Relaxed crystal structures

Si62BP (P-43m), no spin, relaxed in r2SCAN:
{"group": "P-43m", "cell": {"a": 10.829}, "sites": [["B", "1a", 0, 0, 0], ["P", "1b", 0.5, 0.5, 0.5], ["Si", "3c", 0, 0.5, 0.5], ["Si", "3d", 0.5, 0, 0], ["Si", "12i", 0.2453, 0.2453, 0.0014], ["Si", "12i", 0.2501, 0.2501, 0.4983], ["Si", "4e", 0.1107, 0.1107, 0.1107], ["Si", "4e", 0.6246, 0.6246, 0.6246], ["Si", "12i", 0.373, 0.373, 0.1236], ["Si", "12i", 0.1255, 0.1255, 0.6265]]}
